Relaxed surfaces of BaCu2Zn9 (I41/amd)

Miller indices refer to the conventional cell with roughly a = 10.8 Å, c = 6.9 Å. A slab's termination, or an adsorbate's site, needn't be the most stable one. Unless it was free, the lattice is the bulk crystal's, which may come from another functional.

A (312) slab (10 Ba, 20 Cu and 90 Zn atoms), relaxed in r2SCAN with the first 40 atoms held:
120
Lattice="8.2441 0 0 2.5449 19.5021 0 0 0 27.7841" pbc="T T F"
Zn 2.664 14.047 11.74
Zn 6.429 3.524 11.846
Zn 9.509 11.659 11.814
Zn 4.003 4.529 12.02
Zn 3.977 11.779 11.958
Zn 7.812 9.729 12.411
Zn 6.276 17.211 12.628
Cu 1.985 5.872 12.694
Cu 6.107 5.872 12.694
Zn 8.482 14.035 12.76
Zn 4.402 2.015 12.977
Zn 8.21 7.215 13.367
Zn 10.781 19.467 13.43
Zn 5.785 8.22 13.541
Zn 2.705 0.084 13.573
Zn 3.851 17.199 13.647
Zn 5.674 10.84 13.747
Cu 6.819 1.993 13.892
Zn 8.168 4.431 13.892
Ba 2.621 9.306 13.892
Cu 8.092 11.744 13.892
Ba 5.318 14.182 13.892
Zn 8.016 19.057 13.892
Zn 2.265 12.648 14.037
Zn 4.088 6.289 14.137
Zn 2.69 3.901 14.211
Zn 2.154 15.268 14.243
Zn 5.402 4.02 14.354
Zn 7.973 16.273 14.417
Zn 0.993 1.971 14.807
Zn 7.701 9.453 15.024
Cu 5.955 17.616 15.09
Cu 10.077 17.616 15.09
Zn 1.663 6.276 15.156
Zn 8.371 13.759 15.373
Zn 3.962 11.709 15.827
Zn 3.936 18.959 15.764
Zn 7.21 0.461 15.938
Zn 5.276 9.44 16.044
Zn 6.675 11.828 15.97
Zn 3.462 10.117 8.328
Zn 9.737 17.354 8.445
Cu 0.988 1.895 8.49
Ba 5.524 5.351 8.772
Ba 8.251 10.15 8.777
Zn 5.319 15.471 8.789
Zn 8.075 15.527 8.837
Zn 2.914 3.247 8.931
Zn 8.699 4.263 8.866
Zn 8.682 6.742 9.088
Zn 6.761 13.326 9.106
Zn 2.676 15.048 9.209
Cu 3.898 17.428 9.2
Zn 2.743 0.28 9.257
Cu 2.787 7.822 9.293
Zn 5.138 8.655 9.346
Zn 6.968 2.244 9.36
Zn 8.133 19.432 9.371
Zn 10.744 19.446 9.484
Zn 5.22 11.381 9.564
Zn 2.681 12.329 9.552
Zn 6.439 17.529 9.763
Zn 2.422 5.525 10.207
Cu 8.915 13.63 10.229
Zn 4.665 2.256 10.332
Cu 4.687 13.667 10.418
Zn 2.851 9.832 10.758
Zn 6.83 7.71 10.969
Zn 6.812 15.064 11.11
Zn 1.238 7.898 11.24
Zn 8.127 5.424 11.321
Zn 4.375 15.992 11.283
Zn 4.231 18.575 11.414
Ba 1.363 2.399 11.534
Zn 4.113 7.241 11.497
Cu 5.358 9.745 11.546
Zn 6.87 12.143 11.538
Ba 9.451 17.057 11.523
Cu 6.68 19.481 11.489
Zn 6.547 0.868 11.689
Zn 7.078 3.092 16.148
Zn 9.314 11.346 16.246
Cu 2.58 13.744 16.244
Ba 4.061 1.605 16.271
Cu 1.202 4.006 16.311
Ba 6.707 6.417 16.264
Zn 3.858 16.282 16.287
Zn 3.652 4.893 16.395
Zn 8.072 18.076 16.432
Zn 3.559 7.493 16.514
Zn 6.714 15.602 16.546
Zn 1.113 8.44 16.676
Zn 9.378 15.799 16.814
Zn 5.092 13.676 17.028
Zn 0.837 1.577 17.272
Cu 3.249 9.825 17.376
Cu 7.255 9.863 17.559
Zn 5.6 18.076 17.604
Zn 1.439 5.994 17.967
Zn 5.255 11.178 18.226
Zn 2.725 12.118 18.226
Zn 5.331 3.967 18.355
Zn 2.822 14.878 18.427
Zn 6.734 1.802 18.538
Zn 7.947 4.171 18.498
Cu 5.177 15.729 18.471
Zn 2.626 3.804 18.63
Cu 3.979 6.037 18.597
Zn 5.241 8.443 18.568
Zn 9.411 10.173 18.682
Zn 7.565 16.797 18.672
Zn 7.645 19.335 18.815
Zn 8.056 7.959 18.939
Zn 2.59 8.017 18.992
Ba 7.938 13.356 18.999
Zn 2.85 0.99 19.113
Ba 2.559 18.214 19.059
Zn 6.345 6.153 19.36
Cu 0.84 2.286 19.493
Zn 4.48 13.408 19.453

A (111) slab (10 Ba, 20 Cu and 90 Zn atoms), relaxed in r2SCAN with the first 48 atoms held:
120
Lattice="12.6262 0 0 -3.7211 12.0654 0 0 0 29.0052" pbc="T T F"
Zn 4.48 4.442 12.141
Zn 2.824 6.486 12.135
Zn 9.802 0.514 12.246
Ba 6.778 1.986 12.193
Zn -1.395 8.019 12.193
Zn 8.522 11.599 12.252
Zn 8.727 6.789 12.692
Zn 2.209 10.777 12.698
Cu 3.157 2.33 12.826
Cu 1.296 8.362 12.826
Zn 0.383 5.947 12.953
Zn 6.491 9.936 12.959
Zn 9.137 4.146 13.405
Zn 6.696 5.125 13.399
Zn 1.833 0.217 13.511
Ba -0.465 2.673 13.458
Zn 3.987 8.706 13.458
Zn -0.232 10.239 13.517
Zn 2.414 4.448 13.963
Zn 4.425 11.461 13.957
Cu -1.861 6.033 14.09
Cu 4.453 6.033 14.09
Zn 4.48 0.605 14.224
Zn 6.491 7.617 14.218
Zn 9.137 1.827 14.664
Zn 4.918 3.36 14.723
Ba 9.37 9.392 14.723
Zn 7.072 11.848 14.67
Zn 2.209 6.94 14.781
Zn -0.232 7.92 14.775
Zn 2.414 2.129 15.222
Zn 8.522 6.118 15.228
Cu 7.609 3.703 15.355
Cu 5.749 9.736 15.355
Zn 6.696 1.288 15.483
Zn 0.178 5.276 15.489
Zn 0.383 0.466 15.929
Zn -0.897 11.551 15.935
Zn 10.301 4.046 15.988
Zn 6.081 5.579 16.046
Zn 4.425 7.623 16.04
Ba 2.127 10.079 15.988
Zn -1.888 6.801 16.486
Zn 5.006 11.854 16.492
Cu 4.453 1.373 16.62
Cu 10.766 1.373 16.62
Zn 0.178 2.958 16.747
Zn 7.072 8.011 16.753
Zn 9.209 7.218 8.153
Ba -0.479 11.948 8.179
Zn 7.649 5.295 8.331
Zn 0.206 1.585 8.594
Zn 10.373 2.457 8.577
Zn 8.09 9.273 8.756
Zn 6.259 1.466 9.066
Cu 8.111 3.075 9.244
Zn 10.053 4.922 9.165
Cu 1.859 3.155 9.273
Ba 0.545 6.672 9.338
Zn 4.341 10.189 9.273
Zn 5.827 4.017 9.508
Zn -1.996 9.128 9.593
Zn 8.755 0.672 9.687
Zn -3.429 11.326 9.676
Zn 3.528 4.91 9.815
Zn -0.452 3.561 10.115
Zn 2.217 11.291 10.094
Zn 3.966 2.398 10.342
Zn 6.656 10.701 10.302
Cu 11.309 1.034 10.411
Cu 9.635 7.031 10.492
Ba 5.873 7.325 10.587
Zn 0.286 9.703 10.835
Zn 2.786 8.856 10.907
Zn 1.528 1.26 10.999
Zn 8.126 4.874 11.071
Zn 9.794 2.894 11.169
Zn 1.715 4.138 11.494
Zn 8.635 9.13 11.463
Zn 3.89 0.157 11.646
Cu -1.886 10.665 11.611
Cu 4.44 10.721 11.628
Zn 10.899 5.273 11.684
Zn 0.784 7.163 17.106
Zn -0.882 9.175 17.061
Zn 6.043 3.282 17.222
Zn 7.397 10.803 17.222
Ba 2.956 4.691 17.293
Zn 8.605 2.362 17.403
Zn 2.166 1.347 17.714
Cu -0.719 5.03 17.717
Cu -2.444 10.995 17.739
Zn 5.01 9.625 17.754
Zn 6.655 0.593 17.915
Zn 9.364 8.491 18.057
Zn 3.015 7.891 18.242
Zn 5.453 6.819 18.442
Zn 12.328 0.706 18.53
Zn 0.126 11.505 18.455
Zn 10.971 2.905 18.632
Ba 8.456 5.416 18.943
Cu 0.812 8.831 18.967
Cu 7.043 8.834 19.02
Zn -1.071 7.084 19.052
Zn 2.959 10.411 19.26
Zn 3.881 2.12 19.486
Zn 6.552 2.524 19.58
Zn 0.979 2.563 19.568
Zn -1.473 9.6 19.62
Zn 8.692 10.443 19.609
Zn 5.128 4.516 19.747
Cu 5.539 0.385 20.049
Zn -0.254 4.643 20.018
Zn 1.294 6.59 19.999
Ba 9.341 0.178 20.102
Cu 3.749 6.45 20.226
Zn 4.936 8.696 20.187
Zn 2.499 4.328 20.479
Zn 0.783 10.426 20.774
Zn 2.582 8.549 20.943

A (301) slab (8 Ba, 16 Cu and 72 Zn atoms), relaxed in r2SCAN with the first 35 atoms held:
96
Lattice="10.6037 0 0 5.3018 11.5682 0 0 0 27.7481" pbc="T T F"
Cu 7.953 11.26 11.602
Zn 6.634 1.094 11.798
Zn 9.272 1.094 11.798
Ba 7.953 6.238 11.994
Zn 1.332 1.765 12.145
Zn 3.97 1.765 12.145
Zn 5.769 3.684 12.162
Zn 10.136 3.684 12.162
Zn 13.255 7.761 12.78
Zn 5.769 10.985 12.958
Zn 10.136 10.985 12.958
Cu 7.953 2.738 13.172
Cu 5.302 8.522 13.172
Cu 10.604 8.522 13.172
Zn 4.834 6.059 13.386
Zn 11.071 6.059 13.386
Zn 7.953 9.284 13.565
Zn 5.769 1.792 14.183
Zn 10.136 1.792 14.183
Zn 3.97 3.711 14.2
Zn 11.935 3.711 14.2
Ba 13.255 10.807 14.351
Zn 6.634 4.382 14.547
Zn 9.272 4.382 14.547
Cu 2.651 5.784 14.743
Zn 6.634 7.186 14.94
Zn 9.272 7.186 14.94
Ba 2.651 0.762 15.136
Zn 3.97 7.857 15.286
Zn 11.935 7.857 15.286
Zn 5.769 9.776 15.303
Zn 10.136 9.776 15.303
Zn 7.953 2.285 15.921
Zn 4.834 5.509 16.1
Zn 11.071 5.509 16.1
Ba 7.953 10.111 7.769
Zn 4.696 1.422 7.993
Zn 11.209 1.422 7.993
Zn 6.648 3.196 8.045
Zn 9.258 3.196 8.045
Zn 3.916 3.864 8.264
Zn 11.989 3.864 8.264
Ba 13.255 11.562 8.482
Zn 3.974 6.62 8.697
Zn 11.931 6.62 8.697
Cu 7.953 5.158 8.763
Zn 6.62 7.219 8.964
Zn 9.286 7.219 8.964
Zn 4.928 9.055 9.127
Zn 10.977 9.055 9.127
Zn 2.651 1.517 9.722
Zn 5.701 4.96 9.798
Zn 10.204 4.96 9.798
Cu 13.255 8.258 10.045
Cu 5.326 2.474 10.099
Cu 10.579 2.474 10.099
Zn 5.764 11.49 10.134
Zn 10.142 11.49 10.134
Zn 7.953 3.111 10.499
Zn 4.804 7.253 11.12
Zn 11.102 7.253 11.12
Zn 6.657 9.198 11.074
Zn 9.249 9.198 11.074
Ba 2.651 4.672 11.186
Zn 11.96 9.924 11.39
Zn 14.55 9.924 11.39
Cu 5.276 3.027 16.33
Cu 10.629 3.027 16.33
Cu 7.953 8.848 16.277
Zn 5.697 0.516 16.466
Zn 10.209 0.516 16.466
Zn 2.651 3.955 16.557
Zn 5.757 7.856 17.226
Zn 10.148 7.856 17.226
Zn 11.962 9.707 17.211
Zn 14.547 9.707 17.211
Ba 7.953 5.294 17.61
Cu 7.953 0.29 17.685
Zn 6.686 10.516 17.785
Zn 9.22 10.516 17.785
Zn 1.303 1.552 18.237
Zn 3.999 1.552 18.237
Zn 6.608 2.259 18.372
Zn 9.298 2.259 18.372
Zn 4.931 4.232 18.563
Zn 10.974 4.232 18.563
Ba 13.255 6.795 18.609
Cu 2.651 3.433 18.91
Zn 7.953 8.488 18.895
Zn 11.162 11.482 19.18
Zn 15.348 11.482 19.18
Cu 5.211 9.066 19.317
Cu 10.695 9.066 19.317
Zn 5.737 6.628 19.509
Zn 10.169 6.628 19.509
Zn 13.255 10.012 19.578

A (411) slab (10 Ba, 20 Cu and 90 Zn atoms), relaxed in r2SCAN with the first 44 atoms held:
120
Lattice="12.6262 0 0 1.1292 12.6751 0 0 0 27.6136" pbc="T T F"
Zn 9.087 0.365 11.891
Cu 5.017 1.506 11.881
Cu 11.33 1.506 11.881
Zn 0.947 2.646 11.87
Cu 5.582 7.843 11.881
Zn 8.273 7.189 12.182
Zn 3.389 3.427 12.462
Zn 7.11 9.76 12.45
Zn 12.432 11.739 12.49
Zn 2.774 0.756 12.74
Zn 9.292 2.851 12.727
Zn 13.013 9.183 12.716
Ba 1.03 5.882 12.784
Zn 2.453 11.002 12.829
Cu 10.034 5.229 13.085
Zn 6.119 12.13 13.34
Ba 6.413 4.575 13.385
Zn 10.777 7.606 13.442
Zn 4.668 9.701 13.429
Zn 7.056 1.274 13.453
Zn 0.333 0.698 13.719
Zn 4.054 7.03 13.707
Zn 8.766 11.393 13.679
Zn 11.795 3.268 13.987
Cu 1.861 2.614 14.288
Zn 6.495 7.811 14.299
Cu 2.425 8.952 14.288
Cu 8.738 8.952 14.288
Zn 10.981 10.092 14.278
Zn 4.552 1.961 14.589
Zn 3.389 4.531 14.858
Zn 8.711 6.51 14.898
Zn 13.423 10.874 14.87
Zn 9.292 3.955 15.124
Zn 12.808 8.203 15.148
Zn 6.7 10.297 15.135
Ba 9.935 0.654 15.191
Zn 11.358 5.773 15.237
Cu 6.313 0 15.492
Zn 2.398 6.902 15.747
Zn 7.056 2.378 15.85
Zn 0.947 4.472 15.836
Ba 3.821 12.022 15.793
Zn 4.464 8.72 15.861
Ba 7.391 3.68 7.815
Zn 2.7 0.681 8.077
Zn 6.541 7.039 8.174
Zn 8.778 8.855 8.221
Zn 10.364 11.281 8.184
Ba 12.675 2.457 8.299
Cu 3.986 2.762 8.515
Zn 12.448 9.964 8.609
Zn 1.837 11.713 8.638
Zn 4.432 5.321 8.689
Zn 10.97 7.484 8.677
Zn 10.43 4.886 9.013
Zn 2.319 9.058 9.024
Zn 7.919 11.214 8.951
Zn 5.686 1.048 9.308
Cu 8.235 0.454 9.474
Zn 12.8 5.621 9.462
Cu 8.705 6.735 9.494
Zn 4.527 7.832 9.482
Cu 2.378 6.688 9.703
Zn 12.008 12.566 9.833
Zn 9.747 2.353 9.967
Zn 2.383 4.251 9.977
Zn 7.022 8.741 10.051
Ba 4.771 11.115 10.22
Zn 12.95 8.037 10.299
Zn 2.873 1.748 10.415
Zn 5.18 3.567 10.49
Zn 6.519 5.924 10.472
Cu 1.132 10.464 10.721
Zn 8.692 4.653 10.914
Zn 0.728 0.201 10.987
Zn 7.341 2.28 11.018
Ba 10.155 9.798 11.012
Zn 10.752 6.52 11.114
Zn 11.377 3.934 11.307
Zn 4.08 5.85 11.377
Zn 7.774 12.249 11.354
Zn 2.898 8.498 11.691
Zn 5.054 6.201 16.024
Zn 0.322 1.785 16.064
Zn 10.368 8.102 16.196
Zn 9.16 10.567 16.279
Cu 5.012 3.7 16.558
Cu 11.317 3.688 16.564
Zn 7.258 4.901 16.556
Cu 11.874 10.055 16.68
Zn 2.754 2.616 16.808
Zn 1.913 9.38 16.797
Zn 9.691 5.686 17.147
Zn 4.956 1.346 17.279
Zn 13.395 12.093 17.256
Zn 6.62 11.329 17.491
Zn 9.04 2.942 17.558
Zn 2.977 5.045 17.575
Zn 7.855 0.722 17.723
Cu 3.806 7.379 17.929
Ba 7.259 8.123 17.914
Zn 11.283 1.629 18.176
Zn 0.657 3.419 18.231
Zn 4.545 9.869 18.189
Zn 11.068 11.943 18.302
Zn 1.336 1.037 18.526
Zn 5.43 5.297 18.524
Ba 12.838 6.759 18.526
Zn 6.596 2.959 18.556
Zn 10.422 9.287 18.633
Cu 8.788 11.165 18.649
Cu 2.55 11.275 18.784
Cu 8.115 4.906 18.932
Zn 12.973 10.133 18.936
Zn 4.699 12.45 18.939
Zn 10.751 4.124 18.976
Zn 6.042 0.324 19.368
Zn 9.716 6.816 19.445
Zn 2.583 8.908 19.369
